Relaxed structures from a DFT study of Cl at the (11-22)[1-100] symmetric tilt grain boundary in hcp Ru

They can include metastable forms and reference structures, such as a clean host or a free molecule. Learned potentials proposed many of the starting structures, and made any amorphous part.

A bicrystal and its third vector (ClRu175), relaxed in r2SCAN:
176
Lattice="9.3673 5.0477 0.004 0 10.0955 -0.0024 0.0139 -0.006 25.3981" pbc="T T T"
Ru 0.764 2.33 0.001
Ru 1.581 4.853 0.002
Ru 6.264 4.852 0.005
Ru 0.764 7.376 -0.003
Ru 5.449 7.376 0.001
Ru 1.581 9.9 0
Ru 6.265 9.899 0
Ru 5.448 12.423 -0.001
Ru 8.6 5.588 1.248
Ru 3.114 8.113 1.249
Ru 7.796 8.112 1.249
Ru 3.917 10.635 1.246
Ru 8.602 10.637 1.247
Ru 7.796 13.158 1.25
Ru 3.111 3.064 1.25
Ru 3.918 5.588 1.25
Ru 1.582 1.25 2.324
Ru 0.763 3.774 2.324
Ru 5.448 3.774 2.327
Ru 1.584 6.296 2.321
Ru 6.268 6.298 2.325
Ru 0.765 8.822 2.324
Ru 5.447 8.823 2.324
Ru 6.265 11.344 2.324
Ru 3.121 4.498 3.508
Ru 7.804 4.495 3.506
Ru 3.908 7.022 3.509
Ru 8.593 7.02 3.505
Ru 3.121 9.542 3.51
Ru 7.805 9.543 3.505
Ru 3.91 12.067 3.502
Ru 8.592 12.071 3.505
Ru 1.565 2.686 4.623
Ru 0.784 5.218 4.618
Ru 5.464 5.217 4.621
Ru 1.565 7.743 4.618
Ru 6.244 7.738 4.624
Ru 0.786 10.263 4.619
Ru 5.467 10.263 4.623
Ru 6.249 12.787 4.622
Ru 3.908 3.429 5.79
Ru 3.122 5.945 5.792
Ru 7.806 5.953 5.784
Ru 3.908 8.478 5.782
Ru 8.591 8.481 5.783
Ru 3.125 11.009 5.78
Ru 7.805 11.004 5.784
Ru 8.592 13.526 5.777
Ru 0.778 1.621 6.891
Ru 1.562 4.141 6.906
Ru 6.249 4.136 6.907
Ru 0.783 6.664 6.902
Ru 5.468 6.663 6.909
Ru 1.56 9.189 6.926
Ru 6.251 9.189 6.906
Ru 5.466 11.713 6.907
Ru 3.123 2.351 8.085
Ru 3.904 4.878 8.069
Ru 8.589 4.882 8.068
Ru 3.131 7.405 8.071
Ru 7.804 7.406 8.054
Ru 3.908 9.929 8.069
Ru 8.591 9.927 8.059
Ru 7.809 12.438 8.071
Ru 1.586 10.621 9.126
Ru 0.795 3.098 9.173
Ru 5.464 3.079 9.191
Ru 1.578 5.592 9.189
Ru 6.267 5.598 9.193
Ru 0.78 8.112 9.188
Ru 5.46 8.121 9.187
Ru 6.235 10.649 9.204
Ru 8.537 6.298 10.31
Ru 3.117 3.824 10.354
Ru 3.921 6.312 10.37
Ru 3.113 8.843 10.378
Ru 7.808 8.849 10.356
Ru 3.944 11.373 10.353
Ru 8.614 11.362 10.371
Ru 7.799 13.875 10.367
Ru 0.761 4.546 11.417
Ru 6.261 7.033 11.446
Ru 0.774 9.528 11.438
Ru 5.455 9.545 11.444
Ru 6.268 12.075 11.448
Ru 5.462 4.506 11.453
Ru 1.581 7.024 11.452
Cl 1.121 1.752 11.769
Ru 3.991 2.703 12.734
Ru 3.127 5.212 12.685
Ru 7.779 5.216 12.696
Ru 3.944 7.743 12.705
Ru 8.549 7.768 12.72
Ru 3.215 10.258 12.731
Ru 7.78 10.279 12.704
Ru 8.608 12.794 12.711
Ru 0.803 4.498 13.94
Ru 1.648 1.968 13.982
Ru 5.491 4.5 13.958
Ru 1.597 7.014 13.951
Ru 6.274 7.029 13.96
Ru 0.805 9.533 13.964
Ru 5.456 9.547 13.961
Ru 6.287 12.07 13.962
Ru 3.147 3.803 15.033
Ru 3.946 6.309 15.029
Ru 8.612 6.302 15.039
Ru 3.127 8.823 15.041
Ru 7.817 8.829 15.034
Ru 3.948 11.364 15.035
Ru 8.631 11.35 15.024
Ru 7.815 13.878 15.035
Ru 0.808 3.051 16.201
Ru 5.488 3.066 16.221
Ru 1.589 5.585 16.21
Ru 6.283 5.587 16.21
Ru 0.806 8.113 16.211
Ru 5.487 8.11 16.217
Ru 1.594 10.638 16.218
Ru 6.284 10.63 16.215
Ru 3.151 2.346 17.334
Ru 3.929 4.868 17.332
Ru 8.614 4.866 17.331
Ru 3.151 7.39 17.329
Ru 7.837 7.394 17.332
Ru 3.933 9.915 17.335
Ru 8.617 9.917 17.334
Ru 7.836 12.439 17.33
Ru 0.807 1.606 18.495
Ru 1.591 4.129 18.492
Ru 6.277 4.13 18.498
Ru 0.808 6.65 18.493
Ru 5.492 6.65 18.492
Ru 1.591 9.173 18.491
Ru 6.277 9.176 18.495
Ru 5.494 11.699 18.494
Ru 3.935 3.419 19.615
Ru 3.149 5.942 19.615
Ru 7.834 5.942 19.614
Ru 3.934 8.464 19.612
Ru 8.618 8.467 19.613
Ru 3.15 10.991 19.612
Ru 7.833 10.992 19.614
Ru 8.617 13.514 19.613
Ru 1.59 2.681 20.775
Ru 0.81 5.204 20.777
Ru 5.493 5.204 20.777
Ru 1.59 7.727 20.778
Ru 6.273 7.727 20.777
Ru 0.81 10.249 20.771
Ru 5.493 10.251 20.775
Ru 6.274 12.774 20.776
Ru 3.148 4.484 21.894
Ru 7.832 4.485 21.895
Ru 3.937 7.008 21.895
Ru 8.62 7.008 21.893
Ru 3.147 9.531 21.891
Ru 7.831 9.531 21.892
Ru 3.935 12.055 21.889
Ru 8.62 12.055 21.892
Ru 1.61 1.238 23.075
Ru 0.791 3.758 23.073
Ru 5.473 3.762 23.078
Ru 1.609 6.286 23.075
Ru 6.294 6.286 23.075
Ru 0.791 8.81 23.076
Ru 5.475 8.809 23.075
Ru 6.293 11.333 23.075
Ru 3.139 3.053 24.149
Ru 8.627 5.575 24.15
Ru 3.139 8.1 24.149
Ru 7.823 8.101 24.149
Ru 3.945 10.623 24.145
Ru 8.629 10.624 24.147
Ru 7.821 13.146 24.149
Ru 3.943 5.576 24.151
